Relaxed structures from a DFT study of B on Si's site next to P on Si's site in Si3N4 (P63/m)

They can include metastable forms, forms that only their symmetry keeps from distorting, and reference structures, such as a clean host or a free molecule. Many lattices were held, and may come from another functional. Learned potentials proposed many of the starting structures, and made any amorphous part.

A supercell with the defect (1 B, 96 N, 1 P and 70 Si atoms, charge -1, net moment 1 μB), relaxed in HSE06:
168
Lattice="0 -13.173 0 11.4082 -6.5865 0 -3.8027 6.5865 11.6245" pbc="T T T"
N 8.618 -15.332 0.737
Si 5.344 -14.681 0.728
B 2.493 -14.307 0.741
Si 10.031 -14.321 0.734
N 5.264 -12.95 0.726
N 1.376 -11.198 0.722
N 8.987 -11.192 0.736
Si -0.202 -10.5 0.725
Si 7.393 -10.493 0.73
N 0.001 -8.779 0.727
N 4.818 -8.769 0.712
N 7.598 -8.774 0.731
Si 1.596 -8.106 0.723
Si 9.188 -8.099 0.72
Si 6.212 -7.736 0.713
N 1.41 -6.379 0.73
N 8.995 -6.371 0.731
N 5.161 -4.572 0.717
Si 3.566 -3.821 0.721
N 3.742 -2.112 0.729
N 1.191 -2.068 0.764
P 0.162 -2.669 1.938
N 2.445 -13.422 2.066
Si 2.222 -11.721 2.141
N 10.383 -17.578 2.174
Si 7.799 -15.83 2.188
N 6.211 -15.142 2.18
N 10.015 -13.367 2.194
Si 5.185 -12.021 2.177
Si 9.825 -11.64 2.188
N 3.802 -10.986 2.174
N 6.588 -10.987 2.186
Si 4.012 -9.275 2.169
N 2.433 -8.554 2.175
N 10.046 -8.523 2.189
N 6.176 -6.78 2.166
Si 1.401 -5.424 2.182
Si 8.974 -5.416 2.178
Si 5.996 -5.046 2.166
N 0.02 -4.364 2.212
N 2.797 -4.413 2.173
N 7.594 -4.376 2.182
N 0.948 -2.202 3.471
Si 2.386 -1.18 3.504
N 8.617 -15.336 3.645
Si 5.374 -14.698 3.633
Si 10.033 -14.33 3.65
N 5.225 -12.969 3.634
N 1.376 -11.236 3.598
N 8.983 -11.201 3.643
Si -0.199 -10.51 3.62
Si 7.396 -10.49 3.635
N 0.005 -8.788 3.633
N 4.821 -8.768 3.627
N 7.607 -8.77 3.625
Si 1.598 -8.111 3.628
Si 9.194 -8.081 3.644
Si 6.216 -7.734 3.621
N 1.418 -6.384 3.631
N 9.001 -6.361 3.635
N 5.176 -4.616 3.635
Si 3.589 -3.913 3.626
N 3.784 -2.205 3.632
Si 2.206 -11.686 5.05
Si 0.203 -2.684 4.995
N 2.358 -0.244 5.01
Si 5.188 -12.023 5.082
N 3.798 -10.993 5.079
N 6.589 -10.993 5.09
Si 4.012 -9.275 5.082
N 2.43 -8.563 5.084
N -1.407 -6.802 5.112
N 6.193 -6.792 5.082
Si 1.38 -5.436 5.084
Si 8.984 -5.419 5.089
Si -1.592 -5.077 5.098
Si 6.014 -5.063 5.086
N -0.003 -4.4 5.07
N 2.782 -4.414 5.083
N 7.604 -4.382 5.096
Si 7.813 -2.663 5.107
N -1.375 -1.963 5.075
N 6.223 -1.97 5.089
N -1.014 2.176 5.077
N 5.213 -12.967 6.54
N 1.377 -11.22 6.512
Si -0.205 -10.505 6.532
Si 7.401 -10.502 6.545
N 0.004 -8.789 6.541
N 4.822 -8.768 6.536
N 7.61 -8.783 6.533
Si 1.593 -8.112 6.539
Si 9.202 -8.105 6.533
Si 6.225 -7.744 6.535
N 1.414 -6.385 6.537
N 9.013 -6.379 6.536
N 5.177 -4.621 6.542
Si 3.591 -3.912 6.535
N 1.012 -2.193 6.475
N 3.802 -2.197 6.532
Si 5.394 -1.522 6.546
Si 2.411 -1.167 6.483
N 8.619 -15.349 6.57
N 8.983 -11.217 6.555
Si -1.381 -7.749 6.581
Si 5.182 -12.013 7.991
N 3.8 -10.977 7.985
N 6.591 -10.998 7.997
Si 4.012 -9.261 7.995
N 2.428 -8.558 7.993
N -1.407 -6.815 8.045
N 6.197 -6.797 7.992
Si 1.385 -5.437 7.994
Si -1.589 -5.093 8.015
Si 6.017 -5.066 7.998
N 0 -4.401 7.98
N 2.787 -4.409 7.991
N 7.606 -4.392 8.002
Si 0.215 -2.686 7.951
Si 7.822 -2.669 8.048
N -1.369 -1.972 7.98
N 6.23 -1.965 8.001
N 2.382 -0.217 7.952
Si -2.422 1.156 7.994
Si 2.209 1.511 7.971
N -1.015 2.169 7.984
N 0.002 -8.791 9.443
N 7.613 -8.79 9.442
Si 6.229 -7.746 9.449
N 1.426 -6.382 9.444
Si 3.596 -3.904 9.446
N 1.016 -2.184 9.417
N 3.804 -2.186 9.442
Si -2.203 -1.522 9.439
Si 5.398 -1.506 9.45
Si 2.414 -1.153 9.422
N -2.385 0.203 9.444
N 5.199 0.219 9.444
N 1.373 1.963 9.425
Si -0.213 2.676 9.442
Si 7.409 -10.513 9.455
N 4.818 -8.759 9.45
Si 1.584 -8.11 9.45
Si -1.394 -7.759 9.545
N -2.424 -4.655 9.469
N 5.182 -4.614 9.451
N -2.801 4.4 9.512
Si 5.174 -12.008 10.9
N 3.794 -10.967 10.9
N 6.582 -10.995 10.901
Si 4.001 -9.248 10.908
N 2.415 -8.554 10.906
N 6.198 -6.79 10.901
Si 1.385 -5.434 10.9
Si -1.584 -5.146 10.929
Si 6.031 -5.056 10.906
N -0.004 -4.405 10.89
N 2.787 -4.399 10.896
N 7.62 -4.393 10.915
Si 0.208 -2.692 10.879
N -1.369 -1.965 10.892
N 6.227 -1.936 10.903
N 2.376 -0.198 10.882
Si -2.413 1.161 10.899
Si 2.195 1.536 10.893
N -1.013 2.18 10.896
N -1.375 -6.852 11.011
Si -3.591 3.931 11.044
